Relaxed surfaces of Hf5Sn3B (P63/mcm)

Miller indices refer to the conventional cell with roughly a = 8.5 Å, c = 5.8 Å. A slab's termination, or an adsorbate's site, needn't be the most stable one. Unless it was free, the lattice is the bulk crystal's, which may come from another functional.

A (10-10) slab (4 B, 20 Hf and 12 Sn atoms), relaxed in r2SCAN:
36
Lattice="5.744 0 0 0 8.4429 0 0 0 28.1546" pbc="T T F"
Sn 1.436 2.506 7.428
Sn 4.308 5.937 7.428
Hf 0 0 7.999
Hf 2.872 0 7.999
Hf 4.308 3.274 8.772
Hf 1.436 5.169 8.772
Sn 4.308 0.858 10.428
Hf 1.436 2.291 10.429
B 0 4.221 10.422
B 2.872 4.221 10.422
Hf 4.308 6.152 10.429
Sn 1.436 7.585 10.428
Hf 4.308 3.257 12.1
Hf 1.436 5.186 12.1
Hf 0 0 12.859
Hf 2.872 0 12.859
Sn 1.436 2.534 13.338
Sn 4.308 5.909 13.338
Sn 4.308 1.687 14.817
Sn 1.436 6.755 14.817
Hf 0 4.221 15.295
Hf 2.872 4.221 15.295
Hf 1.436 0.965 16.055
Hf 4.308 7.478 16.055
B 0 0 17.732
B 2.872 0 17.732
Hf 4.308 1.931 17.725
Sn 1.436 3.363 17.727
Sn 4.308 5.08 17.727
Hf 1.436 6.512 17.725
Hf 1.436 0.948 19.383
Hf 4.308 7.495 19.383
Hf 0 4.221 20.156
Hf 2.872 4.221 20.156
Sn 4.308 1.715 20.727
Sn 1.436 6.728 20.727

A (11-20) slab (6 B, 30 Hf and 18 Sn atoms), relaxed in r2SCAN:
54
Lattice="5.744 0 0 0 14.6235 0 0 0 27.3073" pbc="T T F"
Sn 4.308 2.871 7.628
Sn 4.308 11.752 7.628
Hf 4.308 0 7.766
Hf 1.436 1.629 8.544
Hf 1.436 12.995 8.544
Sn 4.308 7.312 8.601
Hf 2.918 4.785 9.363
Hf 5.698 4.785 9.363
Hf 2.918 9.838 9.363
Hf 5.698 9.838 9.363
B 0.022 0 9.508
B 2.85 0 9.508
Sn 1.436 7.312 10.1
Hf 4.308 1.683 10.476
Hf 4.308 12.941 10.476
Sn 1.436 2.926 11.123
Sn 1.436 11.698 11.123
Hf 1.436 0 11.436
Hf 4.308 7.312 11.749
Sn 4.308 4.425 11.967
Sn 4.308 10.198 11.967
Hf 1.436 5.657 12.647
Hf 1.436 8.966 12.647
Sn 4.308 0 12.819
Hf 0 2.46 13.654
Hf 2.872 2.46 13.654
B 0 7.312 13.654
B 2.872 7.312 13.654
Hf 0 12.164 13.654
Hf 2.872 12.164 13.654
Sn 1.436 0 14.488
Hf 4.308 5.657 14.66
Hf 4.308 8.966 14.66
Sn 1.436 4.425 15.341
Sn 1.436 10.198 15.341
Hf 1.436 7.312 15.559
Hf 4.308 0 15.872
Sn 4.308 2.926 16.184
Sn 4.308 11.698 16.184
Hf 1.436 1.683 16.831
Hf 1.436 12.941 16.831
Sn 4.308 7.312 17.208
B 2.894 0 17.799
B 5.722 0 17.799
Hf 0.046 4.785 17.944
Hf 2.826 4.785 17.944
Hf 0.046 9.838 17.944
Hf 2.826 9.838 17.944
Sn 1.436 7.312 18.707
Hf 4.308 1.629 18.763
Hf 4.308 12.995 18.763
Hf 1.436 0 19.541
Sn 1.436 2.871 19.679
Sn 1.436 11.752 19.679

A (21-30) slab (8 B, 40 Hf and 24 Sn atoms), relaxed in r2SCAN:
72
Lattice="5.744 0 0 0 22.3378 0 0 0 27.7076" pbc="T T F"
Sn 4.308 18.618 7.432
Hf 4.308 15.784 8.046
Sn 4.308 12.91 8.396
Hf 1.436 17.514 8.56
Hf 2.884 20.741 8.894
Hf 5.732 20.741 8.894
Hf 1.436 14.295 9.078
Sn 1.436 0.936 9.18
B 0.022 16.055 9.764
B 2.85 16.055 9.764
Sn 4.308 8.625 10.185
Sn 4.308 4.079 10.289
Hf 2.918 11.277 10.412
Hf 5.698 11.277 10.412
Hf 4.308 17.884 10.429
Hf 4.308 1.208 10.687
Sn 1.436 19.165 10.917
Hf 4.308 14.554 10.998
Hf 1.436 2.996 11.292
Hf 2.908 6.314 11.506
Hf 5.708 6.314 11.506
Sn 4.308 20.79 11.492
Sn 1.436 8.934 11.639
Hf 1.436 16.351 11.674
Sn 1.436 13.416 11.823
Hf 1.436 22.103 11.961
B 2.886 1.587 12.572
B 5.73 1.587 12.572
Sn 4.308 12.088 12.906
Sn 4.308 16.62 13.021
Hf 4.308 3.38 13.268
Hf 4.308 9.192 13.283
Hf 0.002 19.174 13.483
Hf 2.87 19.174 13.483
Sn 1.436 4.786 13.591
Hf 1.436 11.011 13.822
Hf 4.308 0.158 13.886
Sn 4.308 6.383 14.116
Hf 2.874 14.332 14.225
Hf 5.742 14.332 14.225
Hf 1.436 1.977 14.425
Hf 1.436 7.789 14.439
Sn 1.436 16.887 14.687
Sn 1.436 21.418 14.802
B 0.014 9.581 15.135
B 2.858 9.581 15.135
Hf 4.308 11.404 15.747
Sn 4.308 20.091 15.884
Hf 4.308 17.156 16.034
Sn 4.308 2.235 16.068
Hf 0.036 4.855 16.202
Hf 2.836 4.855 16.202
Sn 1.436 12.717 16.215
Hf 4.308 8.173 16.415
Hf 1.436 18.952 16.709
Sn 4.308 14.342 16.791
Hf 1.436 9.961 17.021
Hf 1.436 15.623 17.279
Hf 0.046 22.229 17.296
Hf 2.826 22.229 17.296
Sn 1.436 7.09 17.419
Sn 1.436 2.544 17.523
B 2.894 17.452 17.944
B 5.722 17.452 17.944
Sn 4.308 10.233 18.528
Hf 4.308 19.212 18.63
Hf 0.012 12.766 18.814
Hf 2.86 12.766 18.814
Hf 4.308 15.993 19.148
Sn 1.436 20.597 19.312
Hf 1.436 17.723 19.662
Sn 1.436 14.889 20.276

A (0001) slab (8 B, 40 Hf and 24 Sn atoms), relaxed in r2SCAN:
72
Lattice="8.4429 0 0 0 14.6235 0 0 0 26.488" pbc="T T F"
Hf 4.166 2.416 7.576
Hf 4.166 12.208 7.576
B 4.133 7.312 8.41
Sn 1.59 2.884 8.623
Sn 1.59 11.739 8.623
Sn 5.116 0 8.665
Sn 5.962 4.336 8.657
Sn 5.962 10.288 8.657
Sn 0.856 7.312 8.856
Hf 6.207 7.312 9.124
Hf 2.063 0 9.203
Hf 3.201 5.482 9.163
Hf 3.201 9.142 9.163
Hf 7.448 1.675 9.25
Hf 7.448 12.948 9.25
Hf 8.438 4.843 10.148
Hf 8.438 9.78 10.148
Hf 4.219 2.407 10.338
B 4.187 7.312 10.273
Hf 4.219 12.216 10.338
B 0.05 0 10.383
Sn 7.641 7.312 11.742
Sn 6.758 2.95 11.799
Sn 2.499 4.355 11.805
Hf 5.187 5.629 11.816
Hf 2.269 7.312 11.823
Hf 5.187 8.995 11.816
Sn 2.499 10.269 11.805
Sn 6.758 11.673 11.799
Sn 3.4 0 11.854
Hf 6.512 0 11.887
Hf 0.983 1.69 11.875
Hf 0.983 12.933 11.875
Hf 8.424 4.876 13.231
B 4.206 7.312 13.223
Hf 8.424 9.747 13.231
B 0.015 0 13.265
Hf 4.241 2.436 13.257
Hf 4.241 12.188 13.257
Hf 3.238 5.622 14.614
Sn 0.822 7.312 14.634
Hf 6.153 7.312 14.601
Hf 3.238 9.002 14.614
Hf 1.953 0 14.665
Sn 5.023 0 14.746
Hf 7.478 1.683 14.672
Sn 1.723 2.957 14.683
Sn 5.906 4.362 14.689
Sn 5.906 10.262 14.689
Sn 1.723 11.667 14.683
Hf 7.478 12.94 14.672
Hf 0.003 4.904 16.15
B 4.171 7.312 16.105
Hf 0.003 9.719 16.15
B 0.035 0 16.215
Hf 4.227 2.468 16.34
Hf 4.227 12.155 16.34
Hf 5.216 5.636 17.238
Hf 5.216 8.987 17.238
Hf 1.021 1.83 17.325
Hf 2.158 7.312 17.285
Hf 1.021 12.794 17.325
Hf 6.458 0 17.364
Sn 3.366 0 17.632
Sn 6.703 2.976 17.831
Sn 7.548 7.312 17.823
Sn 6.703 11.648 17.831
Sn 2.631 4.428 17.865
Sn 2.631 10.196 17.865
B 0.088 0 18.078
Hf 0.056 4.896 18.912
Hf 0.056 9.727 18.912
